Relaxed structures from a DFT study of interstitial C near the interface of SiO2 on the polar faces of 4H-SiC

They can include metastable forms and reference structures, such as a clean host or a free molecule. Learned potentials proposed many of the starting structures, and made any amorphous part.

A periodic cell (C92H8O63Si120, charge +1, net moment 1 μB), relaxed in r2SCAN:
283
Lattice="11.0972 0 0 -0.4268 11.089 0 -0.8096 0.6209 25.9901" pbc="T T T"
C 4.059 4.646 0.486
C 4.923 1.645 0.634
C 3.17 7.633 0.61
C 7.958 1.047 0.714
C 1.881 2.389 0.738
C 0.97 5.309 0.709
C 6.158 6.872 0.683
C 8.276 9.031 0.692
C 2.315 10.566 0.739
C 10.848 0.115 0.751
C 10.009 3.059 0.769
C 7.029 3.897 0.756
C 9.181 6.073 0.795
C 0.181 8.295 0.784
C 5.299 9.824 0.767
Si 2.752 5.862 1.148
Si 3.619 2.909 1.213
Si 7.03 10.327 1.246
Si 6.592 2.182 1.323
Si 5.736 5.139 1.271
Si 7.852 7.327 1.334
Si 4.875 8.093 1.312
Si 1.894 8.825 1.32
Si 4.028 11.05 1.341
Si 1.456 0.668 1.357
Si 0.601 3.587 1.36
Si 8.734 4.325 1.367
Si -0.228 6.592 1.413
Si 9.981 9.503 1.361
Si 9.63 1.37 1.473
C 3.614 2.909 3.143
C 2.746 5.853 3.105
C 1.465 0.676 3.24
C 6.59 2.159 3.213
C 0.614 3.618 3.241
C 8.731 4.366 3.241
C 5.725 5.121 3.174
C 7.872 7.326 3.218
C 4.875 8.08 3.199
C 1.901 8.813 3.212
C 9.997 9.527 3.243
C 7.03 10.319 3.172
C 4.03 11.044 3.222
C 9.598 1.394 3.309
C -0.226 6.58 3.269
Si 6.168 0.436 3.834
Si 3.18 1.188 3.83
Si 5.305 3.397 3.814
Si 2.334 4.137 3.794
Si 7.434 5.602 3.832
Si 4.444 6.349 3.8
Si 1.492 7.08 3.826
Si 6.588 8.578 3.814
Si 3.603 9.314 3.84
Si 0.206 1.904 3.893
Si 8.296 2.642 3.861
Si 10.44 4.853 3.867
Si 9.578 7.811 3.868
Si 0.615 10.034 3.856
Si 8.722 10.758 3.874
C 6.167 0.426 5.732
C 3.178 1.183 5.737
C 8.296 2.643 5.743
C 5.308 3.392 5.719
C 2.333 4.141 5.708
C 7.437 5.604 5.728
C 4.448 6.353 5.711
C 1.486 7.083 5.727
C 6.585 8.573 5.72
C 3.603 9.312 5.741
C 0.195 1.908 5.772
C 10.437 4.861 5.751
C 9.579 7.815 5.755
C 0.616 10.038 5.755
C 8.72 10.762 5.761
Si 6.587 2.151 6.338
Si 3.602 2.91 6.346
Si 8.723 4.371 6.349
Si 5.725 5.122 6.337
Si 7.859 7.334 6.344
Si 4.879 8.075 6.348
Si 1.474 0.679 6.371
Si 9.574 1.405 6.358
Si 0.632 3.64 6.354
Si 2.755 5.857 6.357
Si -0.222 6.588 6.352
Si 1.902 8.806 6.362
Si 10.006 9.538 6.377
Si 7.011 10.286 6.37
Si 4.032 11.036 6.358
C 9.569 1.403 8.236
C 6.587 2.145 8.219
C 3.596 2.912 8.243
C 0.635 3.641 8.239
C 8.727 4.37 8.233
C 5.721 5.125 8.229
C -0.218 6.594 8.237
C 7.855 7.34 8.228
C 1.466 0.683 8.267
C 2.75 5.86 8.264
C 4.88 8.075 8.255
C 1.901 8.805 8.26
C 10.007 9.541 8.269
C 7.011 10.288 8.27
C 4.029 11.038 8.269
Si 10.031 3.117 8.83
Si 6.99 3.873 8.814
Si 9.157 6.124 8.814
Si 7.867 0.928 8.885
Si 4.883 1.699 8.855
Si 1.899 2.415 8.89
Si 4.025 4.63 8.888
Si 1.045 5.357 8.893
Si 6.158 6.842 8.879
Si 3.182 7.58 8.902
Si 0.197 8.31 8.891
Si 8.294 9.05 8.886
Si 5.309 9.791 8.893
Si 2.31 10.532 8.869
Si -0.679 11.274 8.881
C 10.04 3.1 10.698
C 6.981 3.859 10.673
C 9.157 6.126 10.67
C 7.868 0.927 10.805
C 4.882 1.735 10.756
C 1.892 2.419 10.807
C 4.025 4.637 10.802
C 1.042 5.349 10.811
C 6.154 6.843 10.79
C 3.186 7.581 10.823
C 0.206 8.304 10.796
C 8.293 9.044 10.789
C 5.3 9.805 10.828
C 2.3 10.54 10.771
C -0.691 11.276 10.778
Si 8.725 4.361 11.092
Si 4.016 11.104 11.236
Si 1.434 0.69 11.377
Si 9.572 1.431 11.435
Si 6.599 2.169 11.415
Si 3.582 2.937 11.446
Si 0.587 3.629 11.442
Si 5.761 5.095 11.379
Si 2.749 5.856 11.446
Si -0.263 6.566 11.39
Si 7.875 7.299 11.385
Si 1.912 8.809 11.439
Si 10.014 9.54 11.386
Si 7.03 10.286 11.425
Si 4.882 8.066 11.478
C 8.721 4.324 12.819
C 3.753 11.29 13.062
C 1.365 0.685 13.241
C 5.808 5.032 13.268
C -0.299 6.519 13.298
C 7.899 7.245 13.289
C 1.901 8.788 13.345
C 10.044 9.531 13.26
C 7.103 10.228 13.315
C 9.547 1.443 13.429
C 6.594 2.124 13.364
C 3.544 2.97 13.425
C 0.537 3.622 13.407
C 2.762 5.86 13.361
C 4.927 7.983 13.446
Si 7.621 5.415 13.803
Si 2.951 1.296 13.91
Si 8.333 2.869 13.876
Si 10.171 4.782 13.853
Si 4.546 6.22 13.943
Si 1.389 7.047 13.921
Si 9.591 7.796 13.855
Si 0.621 10.033 13.899
Si 8.789 10.746 13.928
Si 0.158 1.883 14.005
Si 5.329 3.366 13.962
Si 2.205 4.216 14.041
Si 6.68 8.487 13.982
C 4.353 10.551 13.983
Si 6.423 0.388 14.091
Si 3.524 8.933 14.284
C 8.695 4.384 15.151
H 1.244 7.071 15.375
O 2.928 1.035 15.528
O 9.536 7.93 15.486
O 0.679 10.204 15.541
O 5.495 3.552 15.591
O 4.739 6.068 15.577
O 6.99 8.568 15.613
O 8.767 10.5 15.56
O 6.321 0.55 15.675
O 0.415 1.647 15.661
O 1.968 4.441 15.664
O 3.205 8.622 15.825
Si 8.498 8.998 16.15
Si 1.525 0.535 16.232
H 8.672 4.417 16.238
Si 5.151 4.818 16.547
H 10.415 1.795 17.126
Si 2.352 4.978 17.157
Si 6.253 0.76 17.266
O 2.356 6.585 17.302
Si 2.992 8.067 17.337
O 3.848 4.429 17.422
O 7.441 1.815 17.493
O 6.245 5.203 17.663
O 8.76 8.96 17.714
O 4.868 1.459 17.754
O 1.293 11.459 17.817
O 5.996 10.364 17.911
O 10.042 1.514 17.973
O 4.478 8.088 17.951
O 1.995 9 18.193
O 1.444 4.35 18.329
Si 8.667 2.17 18.474
O 8.81 3.791 18.551
Si 5.553 9.016 18.718
O 8.987 6.506 18.759
Si 8.405 8.007 18.973
Si 1.471 10.315 18.992
O 6.791 8.039 19.053
Si 4.556 2.176 19.19
Si 5.891 5 19.278
O 2.988 2.502 19.39
O 5.467 3.458 19.473
Si 8.743 5.089 19.525
Si 1.852 3.593 19.72
H 4.85 5.914 19.737
O 0.039 10.12 19.692
O 8.235 1.46 19.855
O 7.248 5.203 20.136
O 4.88 9.492 20.091
O 2.533 10.649 20.186
O 5.041 1.094 20.278
O 0.502 2.917 20.304
O 9.03 8.665 20.293
O 9.831 4.879 20.692
Si 4.077 10.732 20.72
O 2.401 4.63 20.868
Si 10.088 9.743 20.866
Si 8.681 1.189 21.373
Si -0.522 3.606 21.376
O 9.276 11.021 21.427
O 1.053 6.706 21.735
O 9.483 2.524 21.828
O -0.207 9.035 22.077
Si 1.656 5.262 22.174
O 7.337 0.94 22.253
O 4.497 10.683 22.279
O 0.423 4.239 22.549
Si 0.203 7.639 22.751
Si 5.613 11.534 23.108
O 9.966 6.806 23.187
O 2.557 5.553 23.482
O 5.223 1.593 23.857
O 1.148 7.91 24.042
O 8.834 4.47 24.085
O 4.082 3.711 24.205
O 2.613 1.587 24.349
O 9.783 2.043 24.326
O 5.095 5.993 24.302
O 3.941 8.185 24.254
O 6.683 8.254 24.26
O 2.385 10.118 24.317
O 8.703 10.386 24.323
O 6.151 10.658 24.339
O -0.004 11.232 24.319
Si 9.591 5.887 24.456
Si 3.684 5.194 24.591
Si 4.057 2.22 24.746
Si 5.328 7.52 24.803
Si 2.446 8.564 24.751
Si 7.319 9.672 24.832
Si 1.496 11.32 24.885
Si 9.634 11.629 24.88
Si 8.801 3.132 25.032
O 7.45 2.147 25.308
O -0.093 5.672 25.27
O 8.55 6.777 25.337
H 0.99 3.021 25.633
H 6.253 4.507 25.652
H -0.65 8.871 25.678
H 4.452 10.453 25.665

A periodic cell (C92H8O63Si120, charge +1, net moment 1 μB), relaxed in r2SCAN:
283
Lattice="11.0972 0 0 -0.4268 11.089 0 -0.8096 0.6209 25.9901" pbc="T T T"
C 4.058 4.651 0.487
C 4.926 1.65 0.637
C 3.168 7.641 0.612
C 7.957 1.055 0.721
C 1.882 2.397 0.745
C 0.969 5.316 0.713
C 6.156 6.879 0.685
C 8.276 9.04 0.695
C 2.314 10.575 0.744
C 10.848 0.124 0.754
C 10.009 3.066 0.772
C 7.03 3.905 0.761
C 9.181 6.082 0.8
C 0.181 8.305 0.789
C 5.299 9.832 0.772
Si 3.621 2.915 1.216
Si 2.752 5.869 1.15
Si 6.592 2.19 1.329
Si 5.735 5.146 1.274
Si 7.851 7.335 1.338
Si 4.874 8.101 1.315
Si 1.894 8.834 1.325
Si 7.03 10.336 1.252
Si 4.029 11.058 1.347
Si 1.456 0.677 1.363
Si 0.601 3.594 1.365
Si 8.734 4.333 1.372
Si -0.227 6.601 1.418
Si 9.981 9.513 1.365
Si 9.63 1.379 1.478
C 3.617 2.917 3.148
C 2.749 5.862 3.11
C 1.467 0.686 3.246
C 6.593 2.169 3.22
C 0.617 3.627 3.247
C 8.734 4.375 3.247
C 5.726 5.13 3.179
C 7.874 7.336 3.223
C 4.876 8.09 3.203
C 1.904 8.823 3.218
C 9.999 9.538 3.249
C 7.032 10.329 3.178
C 4.032 11.054 3.229
C 9.601 1.405 3.316
C -0.223 6.59 3.274
Si 6.17 0.447 3.841
Si 3.183 1.197 3.837
Si 5.308 3.406 3.821
Si 2.338 4.146 3.8
Si 7.436 5.612 3.836
Si 4.447 6.36 3.804
Si 1.495 7.09 3.832
Si 6.59 8.589 3.819
Si 3.605 9.325 3.847
Si 0.209 1.913 3.901
Si 8.299 2.651 3.868
Si 10.444 4.862 3.872
Si 9.58 7.821 3.872
Si 0.618 10.044 3.863
Si 8.724 10.768 3.881
C 6.17 0.438 5.741
C 3.184 1.194 5.747
C 5.314 3.404 5.726
C 2.341 4.149 5.716
C 7.442 5.617 5.733
C 4.453 6.365 5.715
C 1.492 7.095 5.734
C 6.588 8.586 5.725
C 3.606 9.325 5.748
C 0.202 1.917 5.781
C 8.301 2.653 5.752
C 10.444 4.871 5.755
C 9.583 7.827 5.76
C 0.621 10.049 5.764
C 8.723 10.775 5.768
Si 6.591 2.163 6.349
Si 5.729 5.135 6.341
Si 7.863 7.349 6.347
Si 1.482 0.689 6.385
Si 9.58 1.416 6.367
Si 3.611 2.919 6.358
Si 0.64 3.65 6.361
Si 8.73 4.383 6.352
Si 2.761 5.867 6.363
Si -0.216 6.599 6.355
Si 4.883 8.088 6.355
Si 1.907 8.818 6.372
Si 10.01 9.552 6.384
Si 7.014 10.298 6.378
Si 4.037 11.047 6.371
C 9.581 1.415 8.246
C 6.594 2.159 8.234
C 0.646 3.651 8.247
C 8.736 4.384 8.235
C 5.728 5.141 8.232
C -0.212 6.606 8.238
C 7.859 7.359 8.23
C 1.482 0.692 8.284
C 3.611 2.919 8.26
C 2.758 5.868 8.271
C 4.883 8.089 8.262
C 1.907 8.818 8.273
C 10.012 9.559 8.276
C 7.014 10.304 8.28
C 4.036 11.049 8.282
Si 10.041 3.131 8.835
Si 7 3.892 8.814
Si 9.161 6.142 8.811
Si 7.879 0.944 8.895
Si 4.894 1.701 8.885
Si 1.913 2.425 8.903
Si 4.035 4.639 8.897
Si 1.052 5.369 8.896
Si 6.162 6.86 8.881
Si 3.187 7.589 8.908
Si 0.198 8.324 8.891
Si 8.298 9.071 8.893
Si 5.312 9.806 8.907
Si 2.328 10.54 8.899
Si -0.662 11.289 8.895
C 10.054 3.118 10.703
C 6.996 3.892 10.669
C 9.155 6.152 10.662
C 7.885 0.95 10.814
C 4.903 1.723 10.798
C 1.916 2.429 10.821
C 4.041 4.644 10.814
C 1.048 5.362 10.815
C 6.158 6.865 10.791
C 3.187 7.582 10.829
C 0.195 8.318 10.79
C 8.296 9.074 10.797
C 5.307 9.811 10.841
C 2.328 10.535 10.813
C -0.661 11.297 10.797
Si 8.741 4.388 11.089
Si 4.032 11.09 11.333
Si 1.477 0.696 11.398
Si 9.596 1.449 11.443
Si 6.632 2.213 11.412
Si 0.605 3.639 11.445
Si 5.776 5.122 11.381
Si -0.268 6.58 11.38
Si 7.876 7.33 11.387
Si 1.896 8.793 11.438
Si 10.017 9.565 11.393
Si 7.028 10.311 11.438
Si 3.61 2.938 11.46
Si 2.757 5.857 11.452
Si 4.88 8.076 11.483
C 8.755 4.378 12.814
C 4.199 11.325 13.227
C 1.504 0.672 13.266
C 6.703 2.271 13.348
C 5.832 5.087 13.27
C -0.332 6.525 13.278
C 7.883 7.305 13.29
C 1.8 8.699 13.328
C 10.025 9.575 13.268
C 7.03 10.309 13.337
C 9.6 1.467 13.435
C 3.608 2.97 13.44
C 0.568 3.627 13.408
C 2.767 5.85 13.371
C 4.9 7.999 13.458
Si 10.196 4.807 13.849
Si 7.65 5.465 13.802
Si 9.581 7.831 13.849
Si 8.402 2.931 13.875
Si 1.331 6.984 13.921
Si 0.624 10.03 13.904
Si 8.751 10.788 13.94
Si 6.348 0.586 13.971
Si 3.106 1.284 13.972
Si 0.232 1.877 14.007
Si 5.39 3.43 13.963
Si 2.238 4.198 14.049
Si 4.553 6.228 13.958
Si 6.645 8.551 14
C 3.977 10.378 14.115
Si 3.372 8.75 14.284
C 8.736 4.434 15.149
H 1.177 6.969 15.375
O 9.54 7.958 15.48
O 0.724 10.203 15.543
O 6.132 0.581 15.564
O 2.979 1.054 15.588
O 5.543 3.581 15.596
O 4.727 6.063 15.592
O 6.99 8.586 15.623
O 8.752 10.529 15.571
O 0.458 1.643 15.666
O 1.992 4.4 15.67
O 3.087 8.433 15.822
Si 1.56 0.532 16.247
H 8.72 4.464 16.235
Si 8.498 9.02 16.151
Si 5.154 4.822 16.566
H 10.434 1.798 17.14
Si 6.211 0.737 17.166
Si 2.346 4.906 17.179
O 7.475 1.71 17.381
O 3.858 4.394 17.433
O 2.3 6.503 17.388
Si 2.937 7.983 17.367
O 4.886 1.474 17.75
O 6.232 5.222 17.69
O 8.777 8.966 17.712
O 5.93 10.325 17.789
O 1.307 11.435 17.831
O 4.441 8.044 17.936
O 10.052 1.526 17.984
O 1.964 8.956 18.204
O 1.435 4.234 18.323
Si 8.633 2.133 18.423
O 8.724 3.762 18.499
O 8.972 6.48 18.715
Si 5.534 8.995 18.651
Si 8.4 7.985 18.944
O 6.784 8.03 18.984
Si 1.467 10.282 19
Si 4.586 2.159 19.199
Si 5.894 4.994 19.305
O 3.019 2.469 19.425
O 5.493 3.442 19.487
Si 8.732 5.059 19.48
Si 1.855 3.532 19.737
O 0.031 10.101 19.693
O 8.187 1.442 19.812
H 4.846 5.89 19.783
O 4.904 9.486 20.038
O 7.26 5.205 20.144
O 2.542 10.61 20.184
O 5.061 1.063 20.273
O 0.521 2.838 20.334
O 9.024 8.62 20.278
O 9.856 4.824 20.607
Si 4.091 10.701 20.701
O 2.376 4.609 20.862
Si 10.065 9.716 20.852
Si 8.646 1.17 21.331
Si -0.53 3.566 21.353
O 9.233 10.995 21.383
O 1.046 6.696 21.738
O 9.453 2.5 21.795
O -0.231 9.026 22.074
O 7.315 0.926 22.229
Si 1.632 5.242 22.17
O 4.507 10.635 22.261
O 0.388 4.229 22.533
Si 0.198 7.636 22.75
Si 5.601 11.514 23.094
O 9.963 6.801 23.188
O 2.538 5.516 23.482
O 5.195 1.568 23.832
O 1.15 7.917 24.035
O 8.824 4.476 24.091
O 4.116 3.714 24.215
O 9.772 2.05 24.323
O 5.081 6.007 24.296
O 3.937 8.2 24.256
O 6.681 8.26 24.265
O 2.38 10.131 24.32
O 8.702 10.393 24.325
O 6.15 10.664 24.338
O -0.008 11.244 24.321
O 2.603 1.607 24.359
Si 9.587 5.89 24.461
Si 3.68 5.191 24.589
Si 4.059 2.221 24.746
Si 5.322 7.53 24.805
Si 2.442 8.576 24.752
Si 7.317 9.679 24.835
Si 1.492 11.334 24.89
Si 9.63 11.639 24.881
Si 8.793 3.138 25.036
O 7.44 2.157 25.312
O -0.096 5.677 25.274
O 8.551 6.785 25.342
H 0.99 3.029 25.639
H 6.252 4.514 25.657
H -0.649 8.88 25.683
H 4.453 10.463 25.67

A periodic cell (C92H8O63Si120, charge +2), relaxed in r2SCAN:
283
Lattice="11.0972 0 0 -0.4268 11.089 0 -0.8096 0.6209 25.9901" pbc="T T T"
C 4.057 4.652 0.484
C 4.925 1.652 0.636
C 3.169 7.642 0.609
C 10.848 0.126 0.749
C 7.957 1.055 0.718
C 1.882 2.399 0.742
C 0.969 5.317 0.708
C 6.157 6.88 0.681
C 8.277 9.04 0.692
C 2.314 10.576 0.74
C 10.009 3.067 0.768
C 7.03 3.906 0.757
C 9.182 6.083 0.797
C 0.182 8.306 0.786
C 5.299 9.833 0.77
Si 2.752 5.871 1.143
Si 3.621 2.917 1.211
Si 7.031 10.336 1.245
Si 6.592 2.192 1.323
Si 5.736 5.148 1.266
Si 7.852 7.336 1.332
Si 4.875 8.101 1.309
Si 1.895 8.835 1.319
Si 4.029 11.059 1.341
Si 1.456 0.678 1.356
Si 0.601 3.595 1.358
Si 8.735 4.334 1.366
Si -0.227 6.602 1.412
Si 9.983 9.515 1.358
Si 9.631 1.38 1.472
C 3.618 2.919 3.146
C 2.75 5.864 3.107
C 1.469 0.687 3.243
C 6.595 2.17 3.217
C 0.618 3.628 3.244
C 8.735 4.376 3.245
C 5.728 5.131 3.176
C 7.875 7.337 3.221
C 4.878 8.091 3.201
C 1.905 8.824 3.215
C 10.001 9.539 3.246
C 7.034 10.329 3.175
C 4.034 11.055 3.226
C 9.602 1.406 3.313
C -0.221 6.591 3.272
Si 6.172 0.448 3.833
Si 3.184 1.199 3.829
Si 5.31 3.408 3.813
Si 2.339 4.148 3.792
Si 7.438 5.613 3.83
Si 4.448 6.36 3.796
Si 1.497 7.092 3.825
Si 6.592 8.59 3.811
Si 3.607 9.325 3.839
Si 0.211 1.915 3.894
Si 8.301 2.653 3.861
Si 10.445 4.864 3.866
Si 9.582 7.823 3.866
Si 0.62 10.045 3.856
Si 8.727 10.769 3.873
C 6.174 0.44 5.738
C 3.186 1.196 5.744
C 8.305 2.655 5.749
C 5.316 3.405 5.724
C 2.342 4.152 5.713
C 7.445 5.618 5.732
C 4.455 6.365 5.713
C 1.495 7.097 5.733
C 6.591 8.586 5.723
C 3.61 9.325 5.746
C 0.205 1.919 5.779
C 10.446 4.873 5.754
C 9.586 7.829 5.759
C 0.624 10.051 5.762
C 8.728 10.776 5.765
Si 6.596 2.165 6.337
Si 3.612 2.923 6.345
Si 8.733 4.385 6.346
Si 5.733 5.136 6.334
Si -0.214 6.601 6.349
Si 7.866 7.349 6.341
Si 4.887 8.088 6.344
Si 1.484 0.691 6.374
Si 9.584 1.418 6.359
Si 0.642 3.652 6.353
Si 2.763 5.868 6.355
Si 1.91 8.819 6.363
Si 10.013 9.552 6.376
Si 7.019 10.299 6.366
Si 4.04 11.049 6.356
C 9.584 1.416 8.245
C 6.6 2.161 8.229
C 0.648 3.653 8.245
C 8.74 4.385 8.237
C 5.732 5.141 8.233
C -0.208 6.608 8.24
C 7.864 7.358 8.232
C 1.483 0.695 8.282
C 3.611 2.924 8.253
C 2.761 5.871 8.27
C 4.888 8.088 8.259
C 1.912 8.821 8.273
C 10.017 9.559 8.277
C 7.022 10.304 8.277
C 4.041 11.051 8.281
Si 10.044 3.132 8.829
Si 7.004 3.893 8.809
Si 9.166 6.142 8.809
Si 7.883 0.944 8.884
Si 4.898 1.712 8.857
Si 1.914 2.429 8.893
Si 4.038 4.643 8.888
Si 1.055 5.371 8.89
Si 6.168 6.859 8.876
Si 3.191 7.59 8.9
Si 0.203 8.325 8.888
Si 8.304 9.069 8.887
Si 5.322 9.802 8.882
Si 2.327 10.544 8.88
Si -0.661 11.29 8.888
C 10.055 3.117 10.703
C 6.999 3.888 10.672
C 9.163 6.15 10.668
C 7.888 0.947 10.814
C 4.906 1.737 10.778
C 1.915 2.433 10.819
C 4.043 4.645 10.813
C 1.052 5.363 10.815
C 6.163 6.863 10.796
C 3.194 7.586 10.83
C 0.207 8.322 10.797
C 8.304 9.071 10.799
C 5.319 9.807 10.834
C 2.335 10.547 10.812
C -0.658 11.296 10.797
Si 8.744 4.386 11.089
Si 4.052 11.098 11.218
Si 1.473 0.707 11.392
Si 9.597 1.449 11.437
Si 6.634 2.207 11.401
Si 3.606 2.944 11.447
Si 0.604 3.642 11.44
Si 5.778 5.118 11.379
Si 2.759 5.859 11.446
Si -0.259 6.582 11.38
Si 7.883 7.325 11.385
Si 1.91 8.801 11.432
Si 10.025 9.565 11.391
Si 7.04 10.307 11.426
Si 4.885 8.072 11.478
C 8.747 4.365 12.818
C 4.154 11.333 13.155
C 1.478 0.685 13.267
C 5.833 5.073 13.272
C -0.316 6.532 13.288
C 7.893 7.292 13.292
C 1.843 8.739 13.338
C 10.033 9.569 13.272
C 7.035 10.285 13.336
C 9.585 1.46 13.439
C 6.666 2.231 13.362
C 3.601 2.972 13.441
C 0.56 3.628 13.409
C 2.773 5.855 13.369
C 4.911 7.998 13.472
Si 7.648 5.455 13.809
Si 8.398 2.921 13.887
Si 10.194 4.803 13.857
Si 1.355 6.997 13.926
Si 9.588 7.827 13.859
Si 0.622 10.042 13.916
Si 8.765 10.776 13.948
Si 6.413 0.545 14.014
Si 3.023 1.337 14.004
Si 0.207 1.885 14.015
Si 5.376 3.426 13.979
Si 4.559 6.218 13.959
Si 6.661 8.522 14.007
C 3.844 10.452 13.984
Si 2.221 4.211 14.054
Si 3.417 8.743 14.316
C 8.731 4.424 15.157
H 1.221 7.02 15.381
O 9.544 7.955 15.488
O 6.041 0.448 15.568
O 2.949 1.081 15.607
O 5.532 3.577 15.606
O 4.729 6.065 15.589
O 6.991 8.572 15.626
O 0.718 10.211 15.552
O 8.742 10.515 15.576
O 0.437 1.647 15.67
O 1.971 4.412 15.669
O 3.158 8.53 15.865
H 8.713 4.452 16.243
Si 8.496 9.006 16.168
Si 1.53 0.539 16.274
Si 5.147 4.828 16.577
Si 6.186 0.677 17.182
H 10.425 1.837 17.158
Si 2.332 4.922 17.18
O 7.459 1.649 17.331
O 2.289 6.527 17.341
O 3.841 4.406 17.426
Si 2.946 7.996 17.393
O 4.868 1.431 17.746
O 6.222 5.231 17.696
O 8.758 8.946 17.727
O 5.919 10.277 17.812
O 1.287 11.439 17.849
O 10.024 1.505 17.97
O 4.438 7.998 17.984
O 1.965 8.967 18.213
O 1.425 4.255 18.325
Si 8.597 2.101 18.403
O 8.678 3.73 18.467
O 8.954 6.446 18.69
Si 5.527 8.958 18.698
Si 8.397 7.949 18.958
O 6.781 8.004 19.025
Si 1.452 10.283 19.022
Si 4.576 2.137 19.193
Si 5.889 4.972 19.312
O 3.014 2.472 19.398
O 5.504 3.412 19.445
Si 8.719 5.024 19.459
Si 1.853 3.531 19.734
O 0.012 10.089 19.692
O 8.147 1.411 19.789
H 4.834 5.848 19.807
O 7.259 5.176 20.146
O 4.881 9.468 20.067
O 2.523 10.609 20.203
O 5.046 1.048 20.271
O 0.527 2.817 20.319
O 9.043 8.566 20.285
O 9.858 4.787 20.567
Si 4.073 10.693 20.723
O 2.374 4.601 20.86
Si 10.055 9.693 20.857
Si 8.622 1.148 21.311
Si -0.532 3.539 21.334
O 9.197 10.963 21.359
O 1.039 6.687 21.733
O 9.447 2.472 21.761
O -0.227 9.026 22.08
O 7.298 0.918 22.217
Si 1.622 5.232 22.167
O 4.49 10.637 22.278
O 0.376 4.213 22.515
Si 0.198 7.63 22.751
Si 5.595 11.513 23.101
O 9.961 6.798 23.184
O 2.525 5.504 23.481
O 5.199 1.573 23.838
O 1.153 7.909 24.033
O 8.819 4.477 24.086
O 4.117 3.716 24.213
O 9.768 2.052 24.311
O 5.074 6.009 24.29
O 3.939 8.206 24.252
O 6.682 8.259 24.259
O 2.375 10.131 24.314
O 8.702 10.393 24.32
O 6.151 10.664 24.341
O -0.009 11.249 24.315
O 2.604 1.608 24.356
Si 9.583 5.889 24.458
Si 3.676 5.191 24.584
Si 4.058 2.224 24.744
Si 2.442 8.577 24.747
Si 5.322 7.531 24.799
Si 7.32 9.677 24.83
Si 1.49 11.335 24.884
Si 9.628 11.642 24.873
Si 8.791 3.139 25.029
O 7.441 2.154 25.31
O -0.098 5.675 25.271
O 8.551 6.787 25.34
H 0.991 3.031 25.636
H 6.253 4.515 25.652
H -0.648 8.881 25.68
H 4.453 10.463 25.667
